Relaxed structures from a DFT study of interstitial H in amorphous In-Ga oxide (In:Ga = 1:1)

They can include metastable forms and reference structures, such as a clean host or a free molecule. Learned potentials proposed many of the starting structures, and made any amorphous part.

A periodic cell (Ga36HIn36O108, charge +1), relaxed in r2SCAN:
181
Lattice="13.1634 0 0 0 13.1634 0 0 0 13.1634" pbc="T T T"
In 8.665 6.751 0.136
O 11.778 3.122 0.39
O 11.822 10.737 0.4
Ga 2.139 0.46 0.543
In 0.708 10.149 0.489
Ga 8.541 12.186 0.497
O 7.485 5.114 0.672
O 6.703 12.588 0.724
O 2.602 9.222 0.768
O 10.309 5.509 0.87
O 10.325 8.12 0.877
O 10.14 0.091 1.033
O 6.11 2.706 1.145
O 1.615 11.997 1.089
O 3.885 0.759 1.167
O 1.164 1.879 1.227
O 9.302 2.816 1.366
Ga 5.499 5.465 1.474
Ga 4.381 2.471 1.7
O 3.941 4.305 1.715
In 2.766 7.361 1.732
Ga 5.945 8.599 1.684
In 4.863 12.044 1.686
Ga 10.814 3.801 1.913
O 4.819 7.176 1.938
O 7.609 7.736 1.914
O 9.085 11.111 1.903
Ga 11.08 6.729 2.158
In 11.211 11.624 2.26
Ga 9.707 1.127 2.504
In 9.102 9.204 2.49
O 5.758 10.26 2.463
In 7.602 3.393 2.637
O 1.8 5.757 2.605
O 7.938 1.247 2.839
O 0.385 10.255 2.78
O 12.8 12.82 2.782
O 11.775 5.077 2.891
Ga 1.288 11.94 2.942
In 0.127 1.652 3.054
O 11.159 2.259 3.095
O 6.512 5.234 3.051
Ga 2.712 4.165 3.171
O 12.627 7.401 3.164
O 3.14 11.475 3.287
O 9.765 7.367 3.419
O 3.806 2.396 3.454
Ga 0.25 5.584 3.547
Ga 7.973 6.348 3.491
O 0.951 3.557 3.704
O 9.088 4.792 3.735
O 2.405 8.442 3.698
Ga 0.576 8.752 3.784
O 10.699 10.095 3.841
O 5.481 12.687 3.788
O 10.224 12.969 3.886
O 1.695 0.312 4.211
O 7.795 9.57 4.175
Ga 6.364 10.849 4.182
Ga 3.234 9.995 4.372
O 6.603 2.841 4.527
In 3.73 0.425 4.554
In 7.135 0.728 4.643
O 3.596 4.691 4.7
Ga 4.903 3.406 4.991
In 10.966 8.316 5.014
O 4.968 9.827 5.051
In 10.812 1.448 5.155
O 12.815 1.539 5.215
O 7.52 7.083 5.207
In 9.574 11.399 5.171
O 7.556 11.894 5.221
Ga 9.936 4.972 5.418
O 0.773 5.611 5.396
O 13.008 8.69 5.551
O 8.903 1.766 5.686
In 0.27 3.507 5.812
Ga 8.009 8.78 5.81
O 4.449 1.871 5.914
O 11.155 3.608 5.93
O 11.042 6.433 5.905
O 2.451 10.287 6.013
Ga 1.069 0.471 6.05
O 4.773 6.895 6.247
In 2.951 5.809 6.288
O 9.65 9.441 6.361
O 5.712 4.407 6.514
O 8.442 4.933 6.533
Ga 6.759 5.974 6.502
Ga 5.048 8.641 6.452
O 13.128 12.269 6.576
In 7.44 3.112 6.73
O 2.868 13.032 6.74
O 6.927 0.973 6.776
In 0.497 10.264 6.785
O 10.147 12.773 6.842
O 1.431 2.154 6.916
In 12.894 6.543 7.024
O 6.732 9.092 7.098
Ga 8.834 0.81 7.449
In 3.39 1.83 7.659
O 1.79 6.977 7.653
O 3.143 4.291 7.808
O 13.039 4.431 7.807
H 3.071 8.79 7.86
In 3.256 11.317 7.899
O 3.996 9.075 8.035
O 5.468 11.502 7.958
Ga 6.183 0.026 8.144
In 11.139 3.409 8.086
O 9.21 2.521 8.213
O 12.025 10.304 8.222
In 11.814 12.532 8.221
O 6.551 6.337 8.324
O 1.562 10.208 8.598
Ga 6.645 10.228 8.619
O 11.809 1.515 8.655
In 5.026 4.902 8.656
O 12.24 7.505 8.737
O 6.761 3.433 8.848
O 5.029 1.2 8.887
In 10.171 9.738 8.929
O 7.849 0.203 8.958
O 9.425 7.785 9.017
In 1.311 3.597 9.111
O 8.301 10.517 9.233
O 10.378 4.951 9.263
Ga 2.098 6.634 9.436
O 2.446 1.926 9.524
Ga 10.814 6.708 9.574
O 3.974 6.646 9.732
O 0.232 12.868 9.704
In 8.625 3.722 9.902
In 7.651 7.178 9.886
Ga 4.432 8.397 9.867
O 6.216 8.853 9.877
In 0.125 9.326 9.855
O 10.536 11.898 9.876
O 3.312 12.11 9.933
Ga 5.776 2.398 10.102
Ga 12.581 1.265 10.338
O 4.54 3.757 10.394
O 1.842 5.116 10.4
In 8.531 12.274 10.536
O 1.165 7.701 10.605
O 6.307 11.552 10.749
Ga 1.627 12.185 10.676
O 0.055 2.903 10.793
O 11.377 9.462 10.935
O 7.84 5.388 10.961
O 3.546 9.454 10.957
Ga 3.163 1.817 11.19
Ga 4.677 12.262 11.206
O 10.008 3.27 11.393
O 4.91 1.015 11.496
O 7 2.825 11.504
O 10.881 6.772 11.466
O 0.634 10.829 11.493
In 11.663 11.582 11.66
O 11.717 0.531 11.793
In 3.454 4.992 11.823
O 8.08 8.021 11.802
In 7.06 9.826 11.79
O 2.035 0.449 11.868
In 11.198 4.782 12.147
O 8.499 0.524 12.184
Ga 6.784 4.535 12.232
Ga 0.883 6.827 12.241
O 8.761 10.986 12.226
O 2.735 3.098 12.445
Ga 11.326 8.383 12.463
O 0.011 5.247 12.6
In 10.247 1.706 12.743
O 5.249 5.4 12.724
Ga 3.861 9.695 12.7
In 0.643 3.232 12.838
O 4.147 11.535 12.843
In 6.634 1.255 12.925
O 2.542 6.524 12.943
O 13.068 8.176 13.09
O 5.601 9.088 13.091

A periodic cell (Ga36HIn36O108, charge +1), relaxed in HSE06:
181
Lattice="13.1634 0 0 0 13.1634 0 0 0 13.1634" pbc="T T T"
In 8.654 6.794 0.157
O 11.756 3.133 0.378
O 11.851 10.784 0.4
Ga 2.131 0.465 0.549
In 0.711 10.146 0.493
Ga 8.529 12.195 0.496
O 7.467 5.166 0.615
O 2.593 9.199 0.742
O 6.708 12.638 0.749
O 10.293 5.529 0.878
O 10.331 8.127 0.87
O 10.121 0.11 1.027
O 1.62 11.997 1.086
O 3.872 0.768 1.188
O 1.126 1.871 1.206
O 6.131 2.686 1.181
O 9.298 2.831 1.39
Ga 5.515 5.459 1.457
Ga 4.409 2.461 1.74
O 3.962 4.288 1.744
In 2.78 7.355 1.729
Ga 5.948 8.608 1.685
In 4.873 12.067 1.682
Ga 10.815 3.805 1.912
O 4.83 7.173 1.92
O 7.618 7.759 1.911
O 9.11 11.109 1.875
Ga 11.082 6.736 2.163
In 11.213 11.639 2.253
O 5.73 10.274 2.449
Ga 9.716 1.132 2.504
In 9.103 9.221 2.502
O 1.825 5.768 2.638
In 7.608 3.379 2.675
O 0.387 10.255 2.759
O 12.806 12.822 2.779
O 7.966 1.268 2.895
O 11.794 5.081 2.863
Ga 1.288 11.935 2.933
O 6.555 5.229 3.016
In 0.138 1.646 3.057
O 11.174 2.262 3.085
Ga 2.726 4.17 3.188
O 12.637 7.396 3.154
O 3.126 11.483 3.303
O 9.771 7.382 3.416
O 3.82 2.384 3.482
Ga 0.258 5.585 3.546
Ga 7.992 6.347 3.495
O 0.966 3.546 3.7
O 2.396 8.461 3.679
O 9.104 4.801 3.757
Ga 0.569 8.76 3.77
O 10.689 10.111 3.827
O 5.469 12.692 3.801
O 10.244 12.982 3.891
O 7.735 9.536 4.132
O 1.692 0.31 4.223
Ga 6.347 10.847 4.167
Ga 3.219 10 4.378
In 3.721 0.422 4.562
O 6.602 2.831 4.556
In 7.134 0.715 4.66
O 3.592 4.666 4.732
Ga 4.898 3.383 5.025
In 10.965 8.33 5.017
O 4.954 9.829 5.045
In 10.81 1.485 5.13
O 12.806 1.538 5.216
O 7.53 7.066 5.21
In 9.596 11.416 5.177
O 7.578 11.879 5.168
Ga 9.944 4.981 5.437
O 0.754 5.585 5.399
O 12.989 8.738 5.52
O 8.92 1.75 5.713
In 0.288 3.489 5.808
Ga 7.993 8.784 5.772
O 4.447 1.844 5.934
O 11.163 3.616 5.94
O 11.05 6.445 5.903
O 2.441 10.284 6.02
Ga 1.061 0.459 6.052
O 4.754 6.9 6.241
In 2.956 5.803 6.303
O 9.63 9.442 6.291
Ga 5.041 8.639 6.44
O 5.724 4.404 6.522
O 8.445 4.913 6.539
Ga 6.78 5.959 6.505
O 13.13 12.262 6.606
In 7.446 3.097 6.739
O 6.944 0.956 6.783
In 0.491 10.26 6.792
O 2.861 13.015 6.754
O 1.445 2.137 6.896
O 10.137 12.735 6.869
In 12.883 6.491 7.038
O 6.728 9.099 7.07
Ga 8.849 0.799 7.46
O 1.769 6.946 7.644
In 3.383 1.797 7.665
O 3.152 4.299 7.813
O 13.048 4.389 7.81
H 3.072 8.824 7.854
In 3.253 11.313 7.903
O 3.999 9.09 8.024
O 5.476 11.506 7.972
In 11.145 3.385 8.084
Ga 6.193 0.027 8.16
O 9.218 2.51 8.225
O 12.019 10.288 8.248
In 11.803 12.511 8.233
O 6.552 6.345 8.312
In 5.033 4.913 8.649
O 1.565 10.181 8.586
Ga 6.662 10.224 8.591
O 11.791 1.491 8.657
O 12.253 7.464 8.739
O 6.77 3.427 8.84
O 5.038 1.205 8.89
O 7.86 0.19 8.963
O 9.443 7.803 9.043
In 10.188 9.752 9.041
In 1.332 3.607 9.121
O 10.377 4.94 9.23
O 8.305 10.52 9.234
Ga 2.102 6.645 9.427
O 2.461 1.941 9.524
Ga 10.817 6.689 9.563
O 3.971 6.67 9.695
O 0.213 12.854 9.728
In 8.631 3.729 9.885
In 7.658 7.188 9.866
Ga 4.441 8.41 9.851
O 6.225 8.856 9.852
In 0.139 9.322 9.858
O 10.537 11.884 9.914
O 3.305 12.103 9.936
Ga 5.767 2.42 10.094
Ga 12.568 1.263 10.332
O 4.553 3.792 10.382
O 1.853 5.128 10.392
In 8.519 12.273 10.547
O 1.167 7.7 10.604
Ga 1.626 12.185 10.682
O 0.072 2.884 10.777
O 6.301 11.555 10.765
O 7.803 5.386 10.891
O 3.578 9.455 10.963
O 11.397 9.461 10.952
Ga 3.153 1.802 11.195
Ga 4.673 12.263 11.21
O 9.983 3.299 11.407
O 4.899 1.017 11.5
O 6.975 2.84 11.505
O 10.878 6.762 11.455
O 0.64 10.825 11.489
In 11.7 11.604 11.668
O 11.694 0.548 11.786
In 3.434 4.975 11.826
O 8.059 8.013 11.79
In 7.045 9.818 11.774
O 2.04 0.437 11.874
O 8.49 0.535 12.179
Ga 6.771 4.57 12.188
In 11.172 4.797 12.176
Ga 0.879 6.819 12.236
O 8.711 10.994 12.229
O 2.703 3.096 12.421
Ga 11.331 8.356 12.455
O 13.16 5.236 12.566
In 10.229 1.72 12.736
O 5.219 5.37 12.721
Ga 3.869 9.701 12.706
In 0.618 3.225 12.819
In 6.633 1.278 12.915
O 4.161 11.537 12.853
O 2.519 6.492 12.96
O 13.068 8.174 13.079
O 5.608 9.098 13.094

A periodic cell (Ga36HIn36O108, charge +1), relaxed in r2SCAN:
181
Lattice="13.1634 0 0 0 13.1634 0 0 0 13.1634" pbc="T T T"
In 8.684 6.725 0.141
O 11.788 3.117 0.399
O 11.772 10.685 0.408
In 0.675 10.118 0.488
Ga 8.564 12.163 0.487
Ga 2.135 0.444 0.636
O 7.506 5.093 0.689
O 2.589 9.208 0.708
O 6.711 12.539 0.715
O 10.328 5.491 0.858
O 10.329 8.104 0.869
O 10.169 0.058 1.054
O 6.112 2.701 1.144
O 1.473 12.014 1.107
O 3.896 0.743 1.197
O 1.178 1.892 1.28
O 9.314 2.794 1.366
Ga 5.481 5.435 1.478
Ga 4.382 2.461 1.701
O 3.921 4.284 1.722
In 2.729 7.33 1.685
Ga 5.924 8.567 1.688
In 4.873 11.994 1.681
Ga 10.82 3.802 1.924
O 4.795 7.143 1.889
O 7.594 7.716 1.914
O 9.082 11.085 1.896
Ga 11.107 6.742 2.14
In 11.231 11.573 2.284
Ga 9.705 1.103 2.512
In 9.077 9.183 2.49
In 7.601 3.37 2.646
O 1.749 5.711 2.554
O 0.306 10.167 2.645
O 5.666 10.178 2.553
O 7.929 1.229 2.833
O 11.8 5.099 2.873
O 12.78 12.756 2.943
O 6.499 5.204 3.047
Ga 1.247 11.819 3.021
In 0.135 1.604 3.088
O 11.164 2.241 3.092
O 3.194 11.496 3.096
Ga 2.671 4.152 3.169
O 12.611 7.468 3.266
O 9.748 7.341 3.39
O 3.831 2.371 3.461
Ga 7.968 6.312 3.464
Ga 0.239 5.674 3.572
O 2.452 8.352 3.582
O 0.968 3.491 3.733
O 9.092 4.756 3.71
O 5.505 12.66 3.791
Ga 0.659 8.89 3.931
O 10.669 10.077 3.869
O 10.184 12.955 3.899
Ga 3.237 9.969 4.123
O 7.771 9.594 4.184
O 1.721 0.255 4.256
Ga 6.295 10.84 4.253
In 3.746 0.404 4.483
O 6.583 2.817 4.538
In 7.145 0.714 4.656
O 3.572 4.658 4.702
In 10.999 8.248 4.949
Ga 4.867 3.355 4.993
O 1.606 10.403 4.976
In 10.81 1.442 5.146
O 12.813 1.517 5.238
O 7.498 7.052 5.162
O 4.777 9.941 5.163
In 9.519 11.378 5.16
O 7.511 11.88 5.287
Ga 9.912 4.943 5.413
O 0.771 5.59 5.389
O 8.896 1.773 5.671
O 12.958 8.571 5.692
In 0.298 3.481 5.808
Ga 8.006 8.725 5.774
O 4.424 1.793 5.911
O 11.147 3.588 5.918
O 11.005 6.392 5.904
Ga 1.079 0.417 6.059
O 4.771 6.916 6.228
In 2.958 5.79 6.294
O 9.649 9.378 6.363
O 5.667 4.392 6.51
O 8.399 4.942 6.504
Ga 6.683 5.989 6.474
Ga 4.962 8.677 6.529
O 13.053 12.324 6.643
In 7.42 3.131 6.721
In 0.438 10.321 6.721
O 6.928 0.998 6.796
O 10.077 12.759 6.844
O 1.444 2.081 6.925
O 2.833 12.855 6.859
In 12.881 6.58 6.992
O 6.733 9.08 7.03
Ga 8.815 0.842 7.448
O 1.753 6.891 7.632
In 3.385 1.752 7.663
O 3.139 4.234 7.809
O 13.051 4.402 7.793
O 4.117 9.261 8.049
O 5.54 11.55 8.046
In 11.151 3.425 8.062
Ga 6.214 0.062 8.184
O 9.223 2.551 8.187
O 11.962 10.366 8.217
In 3.342 11.258 8.161
In 11.711 12.565 8.213
O 6.522 6.317 8.315
O 1.5 10.256 8.487
In 10.11 9.59 8.64
Ga 6.681 10.186 8.55
O 11.787 1.512 8.701
In 5.007 4.88 8.66
O 12.143 7.564 8.687
O 5.012 1.201 8.915
O 6.757 3.433 8.863
O 7.857 0.314 9.019
O 9.355 7.702 8.988
In 1.342 3.643 9.123
O 8.361 10.575 9.105
H 1.169 0.605 9.267
O 10.403 4.925 9.293
Ga 2.135 6.707 9.409
O 2.392 1.877 9.536
Ga 10.788 6.695 9.575
O 4.002 6.688 9.687
Ga 4.446 8.472 9.718
O 0.518 13.132 9.664
In 0.062 9.354 9.795
In 8.642 3.687 9.91
In 7.599 7.134 9.907
O 6.277 8.876 9.882
O 10.581 12.085 9.926
Ga 5.789 2.393 10.12
O 3.319 12.142 10.082
Ga 12.443 1.361 10.418
O 4.492 3.703 10.391
O 1.864 5.179 10.385
O 1.131 7.744 10.549
In 8.537 12.27 10.508
O 0.055 2.947 10.81
O 6.373 11.584 10.847
O 3.589 9.465 10.914
O 11.336 9.451 10.91
Ga 1.665 12.2 10.889
O 7.865 5.353 10.979
Ga 3.178 1.842 11.208
Ga 4.741 12.28 11.294
O 10.072 3.19 11.358
O 0.533 10.887 11.434
O 4.926 1.031 11.533
O 7.023 2.804 11.512
O 10.865 6.749 11.459
In 11.49 11.518 11.72
In 3.461 5.008 11.81
O 8.076 7.989 11.814
In 7.1 9.809 11.794
O 11.795 0.496 11.868
O 2.049 0.505 11.96
In 11.211 4.754 12.126
O 8.523 0.501 12.218
Ga 0.874 6.826 12.173
O 8.849 10.98 12.195
Ga 6.812 4.505 12.258
O 2.727 3.129 12.444
Ga 11.313 8.37 12.434
O 0.014 5.249 12.578
O 5.262 5.354 12.725
Ga 3.87 9.668 12.664
In 10.268 1.682 12.784
In 0.656 3.243 12.881
O 2.533 6.537 12.891
O 4.109 11.523 12.865
In 6.666 1.238 12.955
O 13.058 8.158 13.047
O 5.624 9.132 13.111

A periodic cell (Ga36HIn36O108, charge +1), relaxed in HSE06:
181
Lattice="13.1634 0 0 0 13.1634 0 0 0 13.1634" pbc="T T T"
In 8.667 6.768 0.163
O 11.765 3.132 0.386
O 11.807 10.743 0.43
In 0.676 10.111 0.509
Ga 8.55 12.174 0.483
Ga 2.126 0.458 0.635
O 7.474 5.149 0.637
O 2.582 9.191 0.68
O 6.713 12.59 0.737
O 10.304 5.515 0.86
O 10.334 8.115 0.861
O 10.145 0.085 1.051
O 1.504 12.008 1.095
O 3.878 0.754 1.227
O 6.132 2.686 1.177
O 1.135 1.887 1.253
O 9.305 2.814 1.389
Ga 5.498 5.432 1.458
Ga 4.407 2.459 1.733
In 2.744 7.329 1.68
Ga 5.926 8.576 1.683
In 4.876 12.012 1.677
O 3.938 4.275 1.752
Ga 10.818 3.82 1.915
O 4.808 7.141 1.869
O 7.602 7.744 1.914
O 9.103 11.094 1.88
Ga 11.104 6.76 2.134
In 11.225 11.612 2.281
Ga 9.709 1.126 2.508
In 9.076 9.208 2.5
O 5.665 10.197 2.53
O 1.766 5.73 2.587
In 7.601 3.365 2.688
O 0.337 10.181 2.668
O 11.822 5.121 2.829
O 7.953 1.259 2.893
O 12.797 12.776 2.905
O 6.534 5.204 3.018
Ga 1.258 11.835 2.993
In 0.139 1.613 3.087
O 11.176 2.262 3.081
O 3.194 11.503 3.108
Ga 2.68 4.17 3.187
O 12.609 7.487 3.272
O 9.75 7.364 3.382
O 3.848 2.366 3.484
Ga 7.981 6.317 3.472
Ga 0.237 5.704 3.571
O 2.459 8.369 3.556
O 0.992 3.471 3.736
O 9.101 4.771 3.733
O 5.5 12.669 3.797
O 10.656 10.102 3.873
O 10.216 12.985 3.9
Ga 0.678 8.902 3.953
Ga 3.237 9.975 4.13
O 7.737 9.572 4.161
Ga 6.29 10.841 4.231
O 1.72 0.231 4.278
In 3.739 0.414 4.451
O 6.574 2.811 4.574
In 7.136 0.712 4.677
O 3.562 4.637 4.739
In 11.005 8.259 4.934
Ga 4.852 3.33 5.037
O 1.635 10.351 5.032
In 10.806 1.511 5.115
O 4.79 9.931 5.144
O 12.805 1.521 5.238
O 7.505 7.039 5.17
In 9.541 11.416 5.154
O 7.533 11.875 5.233
Ga 9.906 4.959 5.439
O 0.748 5.575 5.384
O 8.909 1.752 5.7
O 12.94 8.584 5.694
Ga 7.988 8.728 5.75
In 0.327 3.469 5.805
O 4.404 1.753 5.925
O 11.144 3.602 5.929
O 11 6.411 5.899
Ga 1.063 0.399 6.069
O 4.766 6.925 6.222
In 2.969 5.795 6.313
O 9.636 9.364 6.332
O 5.666 4.383 6.526
O 8.386 4.926 6.511
Ga 6.678 5.979 6.478
Ga 4.966 8.683 6.522
In 7.42 3.119 6.737
In 0.434 10.311 6.741
O 13.042 12.308 6.663
O 6.939 0.985 6.808
O 1.464 2.063 6.903
O 10.046 12.702 6.874
O 2.799 12.822 6.918
In 12.873 6.566 6.982
O 6.735 9.088 7.022
Ga 8.825 0.829 7.459
O 1.733 6.877 7.625
In 3.375 1.665 7.673
O 3.137 4.264 7.817
O 13.064 4.365 7.785
O 4.112 9.264 8.037
In 11.166 3.399 8.063
O 5.544 11.546 8.054
Ga 6.226 0.052 8.201
O 9.233 2.537 8.198
O 11.934 10.349 8.225
In 3.33 11.233 8.187
In 11.684 12.542 8.216
O 6.509 6.314 8.312
In 10.086 9.548 8.543
O 1.479 10.235 8.504
Ga 6.694 10.192 8.546
O 11.779 1.485 8.698
In 5.003 4.879 8.661
O 12.137 7.542 8.673
O 5.025 1.194 8.922
O 6.764 3.421 8.859
O 7.873 0.279 9.021
O 9.359 7.686 8.986
In 1.367 3.646 9.115
O 8.383 10.558 9.093
H 1.185 0.611 9.293
O 10.407 4.908 9.264
Ga 2.126 6.709 9.402
O 2.404 1.881 9.533
Ga 10.79 6.674 9.562
O 3.988 6.703 9.657
Ga 4.45 8.473 9.704
O 0.536 13.136 9.678
In 0.043 9.344 9.806
In 8.649 3.691 9.893
In 7.597 7.138 9.887
O 6.282 8.873 9.862
O 10.607 12.118 9.969
Ga 5.784 2.404 10.116
O 3.326 12.124 10.093
Ga 12.447 1.343 10.408
O 4.496 3.716 10.383
O 1.871 5.179 10.374
O 1.111 7.73 10.547
In 8.559 12.248 10.511
O 0.069 2.924 10.785
O 6.375 11.572 10.84
O 7.829 5.347 10.912
O 3.609 9.453 10.915
O 11.367 9.462 10.947
Ga 1.674 12.196 10.896
Ga 3.178 1.834 11.209
Ga 4.753 12.281 11.296
O 10.039 3.223 11.38
O 10.868 6.742 11.442
O 0.545 10.889 11.441
O 4.924 1.031 11.537
O 7.002 2.818 11.515
In 11.544 11.53 11.728
In 3.435 4.994 11.811
O 8.053 7.974 11.801
In 7.088 9.797 11.781
O 11.799 0.518 11.878
O 2.07 0.493 11.962
In 11.182 4.771 12.149
O 8.521 0.506 12.209
Ga 6.798 4.538 12.215
Ga 0.865 6.82 12.177
O 8.798 10.978 12.204
O 2.696 3.126 12.422
Ga 11.321 8.348 12.425
O 13.16 5.236 12.543
O 5.228 5.321 12.715
Ga 3.876 9.672 12.662
In 10.259 1.691 12.771
In 0.628 3.233 12.849
In 6.675 1.264 12.946
O 2.508 6.507 12.909
O 4.139 11.52 12.87
O 13.055 8.15 13.06
O 5.627 9.132 13.106

A periodic cell (Ga36HIn36O108, charge -1), relaxed in r2SCAN:
181
Lattice="13.1634 0 0 0 13.1634 0 0 0 13.1634" pbc="T T T"
O 5.543 9.137 0.046
In 8.616 6.809 0.217
O 11.767 10.698 0.313
O 11.772 3.147 0.395
In 0.667 10.112 0.451
Ga 8.581 12.178 0.504
Ga 2.13 0.394 0.629
O 7.473 5.128 0.646
O 2.529 9.158 0.682
O 6.747 12.63 0.717
O 10.282 5.531 0.893
O 10.278 8.152 0.876
O 10.189 0.086 1.039
O 1.466 11.983 1.147
O 3.889 0.739 1.189
O 1.138 1.846 1.234
O 6.137 2.692 1.186
O 9.316 2.811 1.389
Ga 5.508 5.373 1.449
Ga 4.41 2.42 1.745
O 3.923 4.225 1.73
In 2.747 7.286 1.688
In 4.951 12.025 1.707
O 4.799 7.031 1.825
Ga 10.825 3.796 1.943
Ga 5.76 8.649 1.854
O 9.18 11.105 1.89
O 7.503 7.747 2.002
Ga 11.061 6.764 2.16
In 11.288 11.521 2.263
O 6.197 10.425 2.447
Ga 9.739 1.084 2.524
O 1.71 5.641 2.489
In 8.97 9.231 2.534
O 0.235 10.142 2.588
In 7.624 3.357 2.691
H 4.31 9.111 2.708
O 7.971 1.238 2.882
O 11.783 5.096 2.884
O 6.521 5.175 3.045
O 12.804 12.706 2.992
In 0.157 1.558 3.08
O 11.191 2.227 3.094
O 3.27 11.492 3.072
Ga 1.286 11.752 3.087
Ga 2.665 4.128 3.157
O 12.558 7.46 3.24
O 9.715 7.372 3.4
O 3.869 2.331 3.507
Ga 0.228 5.704 3.54
Ga 7.947 6.335 3.478
O 2.31 8.191 3.617
O 0.996 3.43 3.733
O 9.089 4.776 3.734
Ga 0.606 8.881 3.886
Ga 3.338 9.806 3.901
O 10.682 10.081 3.888
O 5.536 12.708 3.852
O 10.207 12.953 3.918
O 1.744 0.249 4.259
O 7.843 9.618 4.308
Ga 6.369 10.887 4.274
In 3.764 0.359 4.557
O 6.589 2.82 4.584
In 7.176 0.73 4.699
O 3.566 4.655 4.687
O 1.63 10.413 4.81
Ga 4.852 3.341 5.014
In 10.97 8.272 4.975
O 4.813 9.966 5.124
In 10.828 1.42 5.168
O 12.827 1.522 5.241
O 7.506 7.074 5.189
In 9.563 11.376 5.201
O 7.563 11.915 5.336
Ga 9.917 4.943 5.424
O 0.762 5.593 5.352
O 8.923 1.793 5.699
O 12.957 8.577 5.662
In 0.315 3.483 5.791
O 11.159 3.596 5.919
O 10.999 6.405 5.908
Ga 8.06 8.722 5.872
Ga 1.079 0.431 6.048
O 4.429 1.801 5.972
O 4.765 6.951 6.198
In 2.952 5.833 6.252
O 9.695 9.398 6.427
O 5.664 4.421 6.504
O 8.405 4.949 6.52
Ga 6.691 6.003 6.475
Ga 4.983 8.712 6.49
In 0.497 10.323 6.635
O 13.072 12.302 6.574
In 7.419 3.139 6.734
O 6.966 1.012 6.835
O 2.865 12.833 6.809
O 1.474 2.086 6.915
O 10.141 12.787 6.864
In 12.882 6.58 6.973
O 6.739 9.075 7.067
Ga 8.867 0.856 7.48
O 1.748 6.945 7.593
In 3.375 1.655 7.708
O 3.118 4.33 7.791
O 13.074 4.409 7.768
O 4.169 9.281 8.044
O 5.553 11.574 8.029
In 11.175 3.436 8.07
In 3.372 11.261 8.142
Ga 6.267 0.065 8.22
O 9.236 2.576 8.2
O 12.026 10.326 8.183
In 11.811 12.542 8.234
O 6.53 6.356 8.305
O 1.553 10.229 8.406
In 4.998 4.927 8.631
Ga 6.638 10.183 8.578
O 11.788 1.525 8.658
O 12.212 7.508 8.716
O 6.755 3.446 8.842
In 10.151 9.73 8.829
O 5.045 1.184 8.943
O 7.908 0.311 9.045
O 9.389 7.786 9.017
In 1.369 3.632 9.091
O 8.303 10.581 9.131
O 10.4 4.958 9.267
Ga 2.116 6.703 9.368
O 2.459 1.93 9.559
Ga 10.795 6.726 9.576
O 3.979 6.713 9.671
Ga 4.42 8.487 9.726
In 0.108 9.347 9.744
O 0.254 12.906 9.697
In 8.641 3.727 9.885
In 7.617 7.197 9.896
O 6.248 8.881 9.918
O 10.528 11.922 9.867
O 3.304 12.175 10.043
Ga 5.763 2.436 10.106
Ga 12.584 1.298 10.327
O 4.525 3.79 10.361
O 1.834 5.189 10.355
O 1.181 7.769 10.547
In 8.517 12.237 10.548
Ga 1.599 12.24 10.745
O 0.085 2.92 10.771
O 6.318 11.594 10.85
O 7.825 5.387 10.907
O 3.62 9.525 10.922
O 11.359 9.464 10.872
Ga 3.141 1.809 11.243
Ga 4.691 12.295 11.302
O 9.988 3.289 11.418
O 0.62 10.823 11.432
O 7.007 2.833 11.491
O 10.832 6.798 11.462
O 4.897 1.052 11.553
In 11.655 11.585 11.614
O 11.739 0.547 11.784
In 3.428 5.008 11.779
O 8.009 8.009 11.843
O 2.007 0.467 11.943
In 6.988 9.818 11.871
O 8.541 0.518 12.192
Ga 6.801 4.556 12.196
In 11.155 4.823 12.171
Ga 0.851 6.837 12.158
O 8.735 10.956 12.238
O 2.696 3.136 12.426
Ga 11.277 8.435 12.443
O 13.151 5.249 12.53
O 5.224 5.297 12.704
Ga 3.827 9.691 12.694
In 10.269 1.71 12.756
In 0.625 3.233 12.846
In 6.684 1.286 12.925
O 2.499 6.515 12.883
O 4.112 11.541 12.897
O 13.016 8.149 13.032
